Relaxed point defects in LaTa7O19 (P-6c2)

Each is one defect in a periodic cell, named by the atoms that it adds and removes. Nearby atoms may have rearranged, and its site needn't be the most stable one. Unless it was free, the lattice is the bulk crystal's, which may come from another functional.

One interstitial Cl atom (ClLa6O114Ta42, charge +1), loosely relaxed in r2SCAN:
163
Lattice="9.3643 5.4065 0 0 10.813 0 0 0 20.0286" pbc="T T T"
Ta 3.111 9.02 0.007
La 6.201 10.852 0.024
Cl 2.787 2.437 0.486
O 1.714 3.593 1.096
O 5.264 4.901 1.138
O 2.512 7.499 1.133
O 4.722 9.227 1.142
O 8.415 10.275 1.126
O 5.653 12.943 1.147
O 8.765 7.494 1.154
O 2.117 10.282 1.182
O 7.896 14.65 1.156
O 3.125 5.383 2.6
O 6.25 10.798 2.623
O 0.032 10.801 2.708
O 0.707 8.306 3.049
Ta 5.108 5.224 3.14
O 0.847 5.706 3.075
O 6.927 5.989 3.054
Ta 2.303 7.191 3.13
O 4.618 7.218 3.085
Ta 8.408 7.178 3.126
O 7.034 8.629 3.081
Ta 5.057 9.179 3.132
Ta 8.226 10.559 3.148
Ta 2.082 10.806 3.138
O 3.987 11.27 3.065
O 7.754 12.544 3.079
Ta 5.475 12.658 3.146
Ta 8.331 14.459 3.117
O 1.745 1.867 3.168
O 3.98 3.231 3.169
O 0.031 3.532 3.335
Ta 2.006 3.832 3.311
O 3.067 9.035 3.358
O 6.322 14.451 3.352
O 4.821 5.207 5.024
O 2.463 6.944 5.012
O 8.718 6.987 4.997
O 5.217 9.465 5.005
O 1.704 10.589 4.993
O 7.974 10.572 5.019
O 5.626 12.37 5.016
O 8.351 14.855 4.986
O 2.133 4.09 5.112
O 3.14 8.96 6.637
O 0.057 3.624 6.676
O 6.209 3.611 6.655
Ta 5.168 5.332 6.905
O 7.063 5.857 6.929
Ta 2.225 7.196 6.9
Ta 8.532 7.24 6.882
O 0.795 8.609 6.929
O 7.045 8.555 6.935
Ta 5.126 9.179 6.897
Ta 1.993 10.577 6.879
Ta 8.276 10.68 6.919
O 3.937 11.185 6.93
Ta 5.399 12.59 6.9
O 7.788 12.63 6.931
Ta 8.203 14.585 6.87
O 1.551 1.739 6.956
O 3.858 2.99 6.994
Ta 2.053 3.63 7.004
O 0.724 5.972 6.995
O 4.764 7.224 6.966
O 3.131 5.381 7.36
O 6.273 10.806 7.396
O 9.359 16.213 7.361
O 1.643 3.796 8.911
O 5.255 4.897 8.867
O 2.52 7.503 8.864
O 8.77 7.508 8.87
O 4.737 9.23 8.877
O 2.132 10.289 8.872
O 8.387 10.297 8.885
O 5.641 12.905 8.877
O 7.852 14.638 8.864
La 3.136 5.419 10.026
Ta 3.123 9.014 10.017
Ta 9.354 9 10.036
La 0.002 10.801 10.014
La 6.235 10.82 10.022
Ta 6.252 14.417 10.012
O 7.734 9.209 11.147
O 0.603 2.093 11.17
O 4.633 3.826 11.153
O 0.99 4.881 11.159
O 7.245 4.878 11.162
O 3.73 7.504 11.159
O 1.512 9.23 11.165
O 4.118 10.296 11.161
O 6.855 12.914 11.164
O 0.003 0.002 12.678
O 3.107 5.402 12.651
O 6.246 10.802 12.661
Ta 0.879 1.814 13.145
O 2.34 3.153 13.099
Ta 4.253 3.746 13.128
Ta 1.105 5.257 13.137
O 5.45 5.842 13.089
O 1.564 7.208 13.094
Ta 3.976 7.202 13.132
O 7.765 7.181 13.074
O 5.464 8.514 13.076
Ta 7.34 9.086 13.099
Ta 4.234 10.682 13.137
O 2.349 11.292 13.095
O 8.624 11.331 13.064
O 4.654 12.616 13.074
Ta 7.133 12.611 13.135
O 8.585 13.978 13.097
Ta 7.363 5.222 13.151
Ta 1.135 9.148 13.152
O 3.129 9.019 13.378
O 9.34 9.012 13.372
O 6.242 14.4 13.392
O 0.64 1.564 15.022
O 4.156 4.076 15.01
O 1.409 5.177 15.031
O 7.685 5.204 15.029
O 3.728 6.981 15.015
O 1.025 9.433 15.038
O 7.245 9.485 14.977
O 4.55 10.616 15.022
O 6.896 12.358 15.017
O 6.305 3.643 16.65
O 9.337 8.956 16.67
O 3.054 9.06 16.689
Ta 7.347 9.213 16.823
Ta 0.952 1.785 16.885
Ta 4.311 3.796 16.883
Ta 1.128 5.162 16.903
Ta 7.314 5.379 16.895
O 5.396 5.869 16.926
Ta 3.917 7.257 16.882
O 7.627 7.26 16.927
O 5.391 8.629 16.903
Ta 1.041 9.043 16.91
Ta 4.251 10.655 16.9
Ta 7.062 12.608 16.897
O 2.335 3.237 16.961
O 1.594 7.143 16.971
O 8.536 11.158 16.968
O 2.462 11.446 16.986
O 4.755 12.653 16.951
O 8.634 13.771 16.976
O 0 10.798 17.3
O 3.116 5.412 17.416
O 6.221 10.819 17.417
O 0.474 2.061 18.814
O 4.733 3.908 18.842
O 0.969 4.824 18.939
O 7.286 4.915 18.864
O 3.75 7.535 18.884
O 1.493 9.232 18.878
O 7.616 9.17 18.894
O 4.09 10.342 18.913
O 6.866 12.924 18.897
Ta 9.176 8.98 19.917
Ta 6.286 3.633 20.021
La 3.185 5.463 19.977
La 0.023 10.803 20.026

One interstitial Cl atom (ClLa6O114Ta42, atomic moments summing to 0.8 μB), loosely relaxed in r2SCAN:
163
Lattice="9.3643 5.4065 0 0 10.813 0 0 0 20.0286" pbc="T T T"
Ta 3.113 8.969 0.009
La 0.059 10.832 -0.002
La 6.197 10.842 0.022
Ta 6.31 14.452 -0.001
Cl 2.898 2.239 0.254
O 5.273 4.882 1.149
O 2.511 7.461 1.144
O 4.715 9.214 1.15
O 8.344 10.283 1.143
O 1.51 3.882 1.2
O 8.768 7.494 1.166
O 2.101 10.213 1.198
O 5.733 12.95 1.17
O 7.919 14.67 1.159
O 3.133 5.379 2.632
O 6.24 10.802 2.647
O 0.025 10.811 2.713
O 1.728 1.845 3.114
O 3.977 3.209 3.146
Ta 5.111 5.221 3.147
O 0.817 5.752 3.108
O 6.93 5.979 3.063
Ta 2.299 7.181 3.139
O 4.616 7.212 3.098
Ta 8.403 7.19 3.128
O 0.724 8.351 3.064
O 7.01 8.608 3.08
Ta 5.061 9.176 3.136
Ta 8.238 10.582 3.144
Ta 2.071 10.769 3.128
O 3.971 11.263 3.071
O 7.777 12.556 3.093
Ta 5.46 12.656 3.143
Ta 8.329 14.469 3.121
Ta 1.995 3.788 3.218
O 0.003 3.539 3.396
O 3.076 9.021 3.376
O 6.32 14.446 3.374
O 4.819 5.202 5.033
O 2.467 6.945 5.028
O 8.71 6.967 5.005
O 5.212 9.464 5.015
O 1.703 10.587 4.996
O 7.931 10.58 5.026
O 5.62 12.374 5.023
O 8.351 14.863 4.997
O 2.111 4.073 5.068
O 0.044 3.627 6.668
O 6.202 3.615 6.664
O 3.134 8.958 6.652
O 1.531 1.748 6.944
Ta 2.046 3.657 6.946
Ta 5.169 5.343 6.909
O 7.07 5.854 6.939
Ta 2.197 7.197 6.903
Ta 8.544 7.239 6.881
O 0.781 8.606 6.936
O 7.051 8.572 6.941
Ta 5.122 9.182 6.9
Ta 1.993 10.586 6.88
Ta 8.249 10.67 6.906
O 3.926 11.19 6.933
Ta 5.391 12.597 6.901
O 7.776 12.631 6.938
Ta 8.193 14.589 6.875
O 3.844 2.988 6.986
O 0.71 5.964 6.987
O 4.789 7.229 6.976
O 3.129 5.388 7.351
O 6.257 10.81 7.406
O 9.36 16.212 7.373
O 1.624 3.812 8.883
O 5.251 4.897 8.868
O 2.515 7.498 8.867
O 8.761 7.507 8.876
O 4.738 9.229 8.885
O 2.132 10.289 8.874
O 8.374 10.3 8.888
O 5.634 12.906 8.884
O 7.851 14.637 8.871
La 3.128 5.41 10.014
Ta 3.125 9.011 10.019
Ta 9.356 9.007 10.023
La 0.003 10.806 10.015
La 6.24 10.815 10.031
Ta 6.249 14.415 10.015
O 0.607 2.097 11.164
O 4.631 3.825 11.151
O 0.997 4.884 11.152
O 7.244 4.88 11.16
O 3.731 7.5 11.155
O 1.512 9.231 11.162
O 7.743 9.22 11.159
O 4.119 10.293 11.166
O 6.857 12.913 11.166
O 3.112 5.402 12.645
O 0.004 0.005 12.668
O 6.249 10.806 12.674
Ta 0.869 1.82 13.143
O 2.339 3.151 13.092
Ta 4.252 3.746 13.128
Ta 1.112 5.263 13.131
O 5.455 5.842 13.088
O 1.577 7.216 13.086
Ta 3.977 7.2 13.136
O 7.78 7.182 13.081
O 5.469 8.507 13.075
Ta 7.338 9.089 13.123
Ta 4.234 10.687 13.144
O 2.339 11.279 13.094
O 8.636 11.35 13.064
O 4.64 12.617 13.073
Ta 7.144 12.615 13.138
O 8.589 13.991 13.098
Ta 7.367 5.221 13.152
Ta 1.146 9.162 13.15
O 3.137 9.02 13.377
O 9.342 9.022 13.371
O 6.242 14.4 13.385
O 0.645 1.561 15.018
O 4.164 4.074 15.006
O 1.433 5.179 15.011
O 7.695 5.202 15.026
O 3.74 6.98 15.015
O 1.032 9.439 15.035
O 7.246 9.478 14.994
O 4.545 10.613 15.026
O 6.891 12.363 15.012
O 9.342 8.968 16.63
O 6.31 14.454 16.638
O 3.065 9.047 16.68
Ta 0.943 1.801 16.887
O 2.341 3.226 16.948
Ta 4.316 3.789 16.883
Ta 1.128 5.173 16.891
Ta 7.328 5.368 16.899
O 5.414 5.871 16.916
Ta 3.933 7.246 16.894
O 7.643 7.254 16.936
O 5.405 8.616 16.929
Ta 1.056 9.05 16.909
Ta 7.357 9.205 16.867
Ta 4.244 10.656 16.913
O 8.546 11.18 16.948
Ta 7.074 12.609 16.898
O 1.593 7.145 16.955
O 2.453 11.434 17.001
O 4.749 12.653 16.957
O 8.638 13.79 16.973
O 0.013 10.8 17.296
O 3.122 5.402 17.397
O 6.219 10.826 17.41
O 0.41 2.088 18.788
O 4.777 3.939 18.824
O 0.973 4.834 18.887
O 7.317 4.916 18.864
O 3.737 7.492 18.885
O 1.501 9.221 18.876
O 7.674 9.238 18.892
O 4.099 10.281 18.9
O 6.869 12.927 18.889
La 3.144 5.348 20.009
Ta 9.262 9.002 19.982

One interstitial Cl atom (ClLa14O266Ta98, charge -1), loosely relaxed in r2SCAN:
379
Lattice="-12.4858 -10.813 0 -15.6072 5.4065 0 0 0 -20.0286" pbc="T T T"
O -13.073 -8.694 -18.866
O -23.389 -6.979 -18.867
O -17.162 -6.967 -18.878
O -7.234 -5.956 -18.866
O -19.772 -5.916 -18.879
O -13.554 -5.92 -18.877
O -9.961 -3.351 -18.879
O -16.225 -3.297 -18.876
O -14 -1.59 -18.876
O -7.747 -1.596 -18.884
O -20.198 -1.521 -18.877
O -10.353 -0.564 -18.879
O -16.591 -0.516 -18.877
O -4.105 -0.507 -18.883
O -13.068 2.034 -18.878
O -19.301 2.127 -18.879
O -6.87 2.102 -18.883
O -17.086 3.862 -18.879
O -11.015 -6.836 -18.804
O -22.256 -3.261 -18.802
O -13.541 4.69 -18.803
O -12.474 -10.803 -17.356
O -21.86 -5.403 -17.357
O -15.625 -5.401 -17.367
O -9.36 -5.418 -17.358
O -18.712 0.016 -17.366
O -12.477 -0.018 -17.367
O -6.24 -0.001 -17.386
O -17.165 -9.008 -16.957
O -14.851 -7.669 -16.959
O -17.961 -4.93 -16.961
O -11.719 -2.279 -16.96
O -5.46 -2.257 -16.959
O -8.583 0.45 -16.959
O -21.062 0.475 -16.959
O -2.356 0.493 -16.95
O -17.133 1.804 -16.959
O -10.901 1.785 -16.958
Ta -13.368 -8.997 -16.892
O -10.903 -9.008 -16.944
O -21.096 -7.699 -16.949
Ta -22.976 -7.079 -16.893
Ta -16.751 -7.066 -16.905
Ta -10.505 -7.082 -16.895
Ta -26.066 -5.555 -16.896
Ta -13.615 -5.553 -16.893
Ta -7.351 -5.551 -16.892
Ta -19.849 -5.528 -16.904
O -24.2 -4.938 -16.945
O -11.739 -4.92 -16.919
Ta -22.73 -3.577 -16.896
O -20.237 -3.59 -16.916
Ta -16.486 -3.59 -16.893
O -14.042 -3.607 -16.946
Ta -10.255 -3.613 -16.903
O -7.756 -3.611 -16.949
O -24.196 -2.267 -16.943
O -17.951 -2.252 -16.947
Ta -13.615 -1.667 -16.893
Ta -7.369 -1.669 -16.902
Ta -19.851 -1.647 -16.894
Ta -10.472 -0.16 -16.904
Ta -16.714 -0.143 -16.893
Ta -4.232 -0.141 -16.901
O -14.821 0.455 -16.946
Ta -19.593 1.823 -16.904
Ta -13.35 1.8 -16.893
Ta -7.121 1.811 -16.902
O -14.838 3.105 -16.917
Ta -16.711 3.74 -16.903
O -18.744 -7.199 -16.662
O -9.361 -1.821 -16.661
O -3.103 -1.791 -16.661
O -12.503 -7.203 -16.616
O -21.834 -1.788 -16.614
O -15.605 -1.801 -16.649
O -12.477 3.587 -16.616
O -13.135 -9.254 -15.013
O -22.871 -6.746 -15.014
O -16.652 -6.746 -15.021
O -10.4 -6.735 -15.015
O -26.418 -5.639 -15.016
O -20.174 -5.636 -15.018
O -13.96 -5.625 -15.011
O -7.69 -5.622 -15.013
O -22.483 -3.843 -15.015
O -16.261 -3.839 -15.014
O -10.002 -3.842 -15.017
O -19.737 -1.312 -15.011
O -13.512 -1.347 -15.014
O -7.271 -1.343 -15.022
O -17.042 -0.215 -15.014
O -10.797 -0.235 -15.021
O -4.562 -0.221 -15.021
O -13.117 1.536 -15.011
O -19.366 1.579 -15.021
O -6.89 1.564 -15.021
O -16.64 4.075 -15.017
O -18.73 -7.208 -13.377
O -12.487 -7.207 -13.383
O -21.846 -1.799 -13.384
O -15.605 -1.801 -13.379
O -9.36 -1.804 -13.377
O -3.117 -1.798 -13.377
O -12.482 3.602 -13.383
O -17.148 -9.012 -13.09
Ta -13.365 -9.001 -13.14
O -10.902 -9.011 -13.087
O -21.081 -7.681 -13.081
O -14.841 -7.676 -13.088
Ta -22.974 -7.073 -13.14
Ta -16.737 -7.069 -13.144
Ta -10.491 -7.07 -13.144
Ta -26.084 -5.55 -13.145
Ta -19.844 -5.548 -13.145
Ta -13.602 -5.55 -13.141
Ta -7.354 -5.547 -13.14
O -24.198 -4.937 -13.085
O -17.957 -4.936 -13.084
O -11.714 -4.937 -13.082
Ta -22.726 -3.595 -13.145
O -20.264 -3.602 -13.085
Ta -16.486 -3.594 -13.136
O -14.024 -3.605 -13.079
Ta -10.24 -3.599 -13.144
O -7.775 -3.604 -13.081
O -24.202 -2.271 -13.086
O -17.958 -2.269 -13.078
O -11.715 -2.272 -13.086
O -5.471 -2.267 -13.089
Ta -19.854 -1.66 -13.143
Ta -13.611 -1.666 -13.136
Ta -7.368 -1.663 -13.143
Ta -16.717 -0.14 -13.136
Ta -10.476 -0.146 -13.143
Ta -4.235 -0.143 -13.142
O -21.073 0.473 -13.086
O -14.831 0.469 -13.077
O -8.588 0.466 -13.088
O -2.35 0.473 -13.079
Ta -19.602 1.813 -13.143
O -17.142 1.804 -13.085
Ta -13.359 1.809 -13.142
O -10.899 1.798 -13.088
Ta -7.118 1.81 -13.142
O -14.835 3.135 -13.085
Ta -16.731 3.745 -13.145
O -12.483 -10.811 -12.66
O -21.848 -5.405 -12.66
O -15.609 -5.405 -12.659
O -9.362 -5.406 -12.66
O -18.723 0.005 -12.659
O -12.481 -0.002 -12.659
O -6.24 0.001 -12.664
O -13.092 -8.715 -11.159
O -23.361 -6.982 -11.16
O -17.122 -6.984 -11.161
O -10.879 -6.98 -11.162
O -25.969 -5.933 -11.162
O -19.73 -5.932 -11.161
O -13.49 -5.933 -11.161
O -7.241 -5.928 -11.16
O -22.452 -3.305 -11.161
O -16.213 -3.307 -11.157
O -9.966 -3.308 -11.16
O -20.24 -1.569 -11.161
O -13.997 -1.576 -11.157
O -7.752 -1.573 -11.16
O -16.604 -0.522 -11.158
O -10.359 -0.525 -11.162
O -4.122 -0.522 -11.161
O -19.334 2.103 -11.161
O -13.086 2.096 -11.161
O -6.848 2.095 -11.16
O -17.119 3.835 -11.16
Ta -18.731 -7.21 -10.015
Ta -12.485 -7.208 -10.016
La -21.847 -5.406 -10.015
La -15.609 -5.409 -10.016
La -9.362 -5.404 -10.015
Ta -21.846 -1.799 -10.016
Ta -15.604 -1.802 -10.011
Ta -9.358 -1.804 -10.015
Ta -3.119 -1.797 -10.015
La -18.726 0.004 -10.016
La -12.48 -0.001 -10.016
La -6.24 0.001 -10.011
La 0.001 0 -10.015
Ta -12.483 3.604 -10.016
O -18.122 -8.715 -8.866
O -11.876 -8.712 -8.87
O -20.336 -6.984 -8.869
O -14.092 -6.977 -8.87
O -23.97 -5.931 -8.87
O -17.729 -5.929 -8.872
O -11.484 -5.929 -8.872
O -21.238 -3.306 -8.873
O -14.995 -3.308 -8.87
O -8.749 -3.307 -8.87
O -23.452 -1.572 -8.869
O -17.212 -1.574 -8.87
O -10.968 -1.576 -8.872
O -4.726 -1.57 -8.866
O -20.844 -0.522 -8.871
O -14.604 -0.522 -8.87
O -8.359 -0.525 -8.866
O -2.121 -0.518 -8.869
O -18.116 2.102 -8.873
O -11.877 2.096 -8.871
O -14.09 3.832 -8.871
O -12.484 -10.811 -7.369
O -21.849 -5.406 -7.37
O -15.608 -5.404 -7.371
O -9.361 -5.406 -7.37
O -18.723 0.004 -7.371
O -12.483 -0.003 -7.371
O -6.241 0.002 -7.362
O -19.497 -4.932 -6.954
O -7.007 -4.931 -6.951
O -10.947 -3.607 -6.954
O -16.371 3.137 -6.952
O -10.131 3.133 -6.95
O -14.07 -9.009 -6.95
Ta -11.606 -9.002 -6.886
O -16.378 -7.674 -6.945
O -10.132 -7.674 -6.945
Ta -20.722 -7.073 -6.884
Ta -14.48 -7.07 -6.889
Ta -8.233 -7.071 -6.887
Ta -23.854 -5.552 -6.888
Ta -11.369 -5.551 -6.892
Ta -17.614 -5.55 -6.892
O -25.74 -4.936 -6.945
O -13.256 -4.935 -6.944
O -23.43 -3.605 -6.946
Ta -20.969 -3.595 -6.893
O -17.188 -3.604 -6.945
Ta -14.728 -3.597 -6.889
Ta -8.481 -3.597 -6.884
O -4.698 -3.601 -6.946
O -19.494 -2.267 -6.944
O -13.253 -2.27 -6.944
O -7.008 -2.265 -6.934
Ta -17.598 -1.664 -6.888
Ta -11.355 -1.668 -6.892
Ta -5.11 -1.661 -6.882
Ta -20.73 -0.141 -6.89
Ta -14.489 -0.145 -6.889
Ta -8.246 -0.148 -6.882
Ta -2.004 -0.141 -6.884
O -16.375 0.472 -6.945
O -10.132 0.467 -6.946
O -3.893 0.472 -6.935
Ta -17.846 1.813 -6.892
O -14.066 1.799 -6.945
Ta -11.604 1.806 -6.89
O -7.823 1.799 -6.934
Ta -5.366 1.811 -6.882
Ta -14.476 3.741 -6.892
O -18.729 -7.206 -6.653
O -15.605 -1.802 -6.655
O -9.363 -1.804 -6.654
O -3.117 -1.8 -6.653
O -12.488 -7.207 -6.648
O -21.845 -1.798 -6.648
O -12.483 3.601 -6.648
O -11.848 -9.245 -5.014
O -20.816 -6.746 -5.011
O -14.595 -6.728 -5.018
O -8.323 -6.735 -5.016
O -23.522 -5.639 -5.016
O -17.303 -5.625 -5.011
O -11.038 -5.628 -5.019
O -21.204 -3.846 -5.02
O -14.964 -3.836 -5.012
O -8.717 -3.84 -5.011
O -11.446 -1.358 -5.012
O -17.687 -1.338 -5.012
O -5.199 -1.338 -5.004
O -20.377 -0.209 -5.019
O -14.166 -0.229 -5.012
O -7.925 -0.229 -5.004
O -1.677 -0.221 -5.01
O -11.843 1.535 -5.019
O -18.068 1.58 -5.012
O -5.599 1.573 -5.004
O -14.575 4.071 -5.019
O -18.753 -7.203 -3.368
O -12.502 -7.2 -3.41
O -21.832 -1.789 -3.414
O -15.607 -1.802 -3.37
O -9.356 -1.825 -3.368
O -3.103 -1.782 -3.367
O -12.483 3.586 -3.413
O -14.114 -8.994 -3.112
Ta -11.602 -8.982 -3.134
O -16.398 -7.657 -3.072
O -10.137 -7.671 -3.088
Ta -20.746 -7.086 -3.126
Ta -14.491 -7.055 -3.135
Ta -8.217 -7.081 -3.135
Ta -23.873 -5.559 -3.135
Ta -11.369 -5.56 -3.138
Ta -17.633 -5.548 -3.132
O -25.739 -4.94 -3.086
O -19.506 -4.912 -3.081
O -13.27 -4.946 -3.076
O -6.974 -4.903 -3.115
O -23.421 -3.6 -3.09
Ta -20.982 -3.591 -3.14
O -17.201 -3.6 -3.072
Ta -14.73 -3.597 -3.13
O -10.964 -3.621 -3.082
Ta -8.46 -3.61 -3.126
O -4.674 -3.593 -3.071
O -19.499 -2.251 -3.079
O -13.254 -2.28 -3.073
O -7 -2.257 -3.062
Ta -17.601 -1.664 -3.13
Ta -11.35 -1.683 -3.133
Ta -5.096 -1.654 -3.12
Ta -8.248 -0.162 -3.119
Ta -20.712 -0.14 -3.136
Ta -14.49 -0.147 -3.13
Ta -2.003 -0.115 -3.124
O -10.139 0.441 -3.07
O -16.366 0.479 -3.071
O -3.905 0.473 -3.06
Ta -17.837 1.825 -3.133
O -14.052 1.794 -3.078
Ta -11.614 1.79 -3.137
O -7.821 1.787 -3.062
Ta -5.379 1.82 -3.119
O -16.353 3.133 -3.082
O -10.124 3.088 -3.117
Ta -14.47 3.744 -3.139
O -12.474 -10.801 -2.675
O -21.863 -5.404 -2.675
O -15.63 -5.394 -2.662
O -9.358 -5.417 -2.675
O -18.706 0.016 -2.662
O -12.483 -0.025 -2.663
O -6.242 0.001 -2.64
O -12.073 -8.666 -1.226
O -14.135 -6.929 -1.153
O -23.913 -6.129 -1.23
O -11.492 -5.954 -1.163
O -21.261 -3.288 -1.164
O -23.314 -1.423 -1.23
O -20.783 -0.51 -1.153
O -11.899 2.035 -1.153
O -14.067 3.837 -1.164
O -18.146 -8.699 -1.145
O -20.379 -6.965 -1.149
O -17.765 -5.924 -1.15
O -8.747 -3.352 -1.149
O -15.005 -3.306 -1.148
O -17.209 -1.57 -1.149
O -10.958 -1.61 -1.15
O -4.701 -1.56 -1.144
O -8.362 -0.552 -1.144
O -14.603 -0.528 -1.148
O -2.083 -0.493 -1.148
O -18.094 2.126 -1.148
Ta -18.781 -7.191 0.001
Ta -12.531 -7.18 0
La -9.362 -5.53 -0.001
La -15.655 -5.394 0
La -27.984 -5.344 0
La -21.964 -5.346 -0.004
Cl -24.961 -3.606 -0.007
Ta -9.352 -1.855 0
Ta -21.801 -1.775 0
Ta -15.606 -1.801 0
Ta -3.078 -1.766 0.001
La -18.694 0.033 0
La -12.47 -0.047 0
La -6.241 0 0.001
Ta -12.485 3.549 0

One interstitial Mg atom (La6MgO114Ta42, charge +2), loosely relaxed in r2SCAN:
163
Lattice="9.3643 5.4065 0 0 10.813 0 0 0 20.0286" pbc="T T T"
La 3.119 5.429 0.002
O 8.768 7.527 1.149
O 8.371 10.316 1.116
O 5.594 12.911 1.139
O 7.866 14.592 1.109
O 1.595 3.858 1.171
O 5.253 4.887 1.157
O 2.499 7.508 1.17
O 4.73 9.23 1.157
O 2.133 10.298 1.156
O 0.034 10.826 2.611
O 6.201 10.806 2.645
O 3.139 5.465 2.701
O 0.725 5.857 3.044
O 0.708 8.573 3.043
Ta 8.199 10.564 3.04
Ta 8.184 14.686 3.016
O 1.508 1.811 3.105
O 3.846 3.125 3.054
Ta 1.999 3.786 3.13
Ta 5.148 5.294 3.123
O 7.124 5.791 3.078
Ta 2.106 7.234 3.119
O 4.932 7.209 3.074
Ta 8.592 7.229 3.125
O 7.113 8.63 3.074
Ta 5.132 9.118 3.125
Ta 2.025 10.653 3.129
O 3.85 11.319 3.112
Ta 5.299 12.636 3.056
O 7.775 12.606 3.072
O 6.222 3.604 3.331
O 3.138 8.972 3.345
O 0.022 3.62 3.444
O 2.119 4.108 5.007
O 4.837 5.182 5.007
O 8.711 6.925 5.006
O 2.38 7.02 5.007
O 5.221 9.471 5.007
O 1.659 10.538 5.007
O 7.976 10.749 5.007
O 5.649 12.434 5.006
Mg 7.616 12.685 5.007
O 8.276 14.569 5.007
O 0.022 3.621 6.57
O 6.221 3.606 6.682
O 3.138 8.971 6.669
O 1.508 1.811 6.908
Ta 2.001 3.785 6.884
Ta 5.147 5.296 6.892
O 7.124 5.791 6.934
Ta 2.103 7.234 6.896
O 4.936 7.211 6.939
Ta 8.593 7.23 6.888
O 7.114 8.632 6.94
Ta 5.131 9.119 6.888
Ta 2.027 10.654 6.885
O 3.851 11.32 6.899
O 7.769 12.607 6.942
O 3.846 3.125 6.96
O 0.721 5.859 6.97
O 0.705 8.573 6.971
Ta 8.198 10.563 6.973
Ta 5.302 12.637 6.958
Ta 8.183 14.689 6.997
O 3.138 5.466 7.312
O 0.035 10.827 7.402
O 6.2 10.806 7.369
O 1.593 3.861 8.842
O 2.499 7.509 8.843
O 5.255 4.89 8.857
O 8.767 7.527 8.864
O 4.73 9.232 8.857
O 2.134 10.301 8.858
O 8.37 10.318 8.899
O 5.594 12.911 8.874
O 7.865 14.594 8.905
La 3.119 5.429 10.01
Ta 3.123 9.009 10.017
La 0.019 0.011 10.052
Ta 0.016 3.598 10.053
Ta 6.213 3.615 10.066
La 6.224 10.803 10.05
O 7.227 4.897 11.145
O 3.726 7.505 11.149
O 0.633 2.099 11.156
O 4.608 3.825 11.153
O 1.013 4.886 11.159
O 1.51 9.234 11.15
O 7.757 9.226 11.156
O 4.114 10.289 11.155
O 6.834 12.911 11.156
O 3.12 5.408 12.665
O 9.36 5.409 12.651
O 6.242 10.813 12.66
O 2.348 3.134 13.097
Ta 1.113 5.269 13.149
Ta 7.355 5.257 13.148
O 5.478 5.887 13.079
O 1.537 7.211 13.083
Ta 4.001 7.214 13.143
O 7.794 7.204 13.086
O 5.471 8.549 13.082
Ta 1.127 9.145 13.143
Ta 7.368 9.137 13.146
Ta 4.234 10.663 13.146
O 2.344 11.281 13.086
O 8.595 11.296 13.079
O 4.659 12.61 13.083
Ta 7.119 12.623 13.147
O 8.583 13.967 13.079
Ta 0.873 1.807 13.152
Ta 4.235 3.73 13.151
O 0.002 3.609 13.371
O 6.234 3.607 13.366
O 3.121 9.01 13.372
O 0.631 1.556 15.021
O 4.155 4.07 15.021
O 1.446 5.187 15.021
O 7.681 5.184 15.021
O 3.77 6.975 15.021
O 1.029 9.467 15.021
O 7.279 9.47 15.021
O 4.565 10.589 15.021
O 6.883 12.384 15.021
O 0.003 3.61 16.671
O 6.235 3.607 16.676
O 3.122 9.011 16.67
Ta 0.874 1.808 16.889
O 2.349 3.135 16.944
Ta 4.235 3.73 16.889
Ta 1.114 5.27 16.894
Ta 7.356 5.258 16.895
Ta 4.002 7.214 16.899
Ta 1.128 9.146 16.899
Ta 7.369 9.137 16.896
Ta 4.234 10.664 16.896
Ta 7.121 12.624 16.895
O 5.48 5.889 16.962
O 1.537 7.212 16.96
O 7.795 7.205 16.958
O 5.472 8.55 16.96
O 2.345 11.281 16.955
O 8.596 11.297 16.962
O 4.659 12.611 16.959
O 8.583 13.968 16.963
O 3.122 5.409 17.377
O 9.361 5.41 17.391
O 6.243 10.814 17.382
O 0.636 2.099 18.886
O 4.61 3.827 18.888
O 1.014 4.887 18.883
O 7.227 4.898 18.897
O 3.729 7.505 18.893
O 1.512 9.237 18.891
O 7.76 9.228 18.885
O 4.115 10.291 18.888
O 6.836 12.912 18.886
La 0.018 0.01 19.99
Ta 0.018 3.598 19.989
Ta 6.215 3.615 19.976
Ta 3.123 9.008 20.025
La 6.228 10.8 19.993
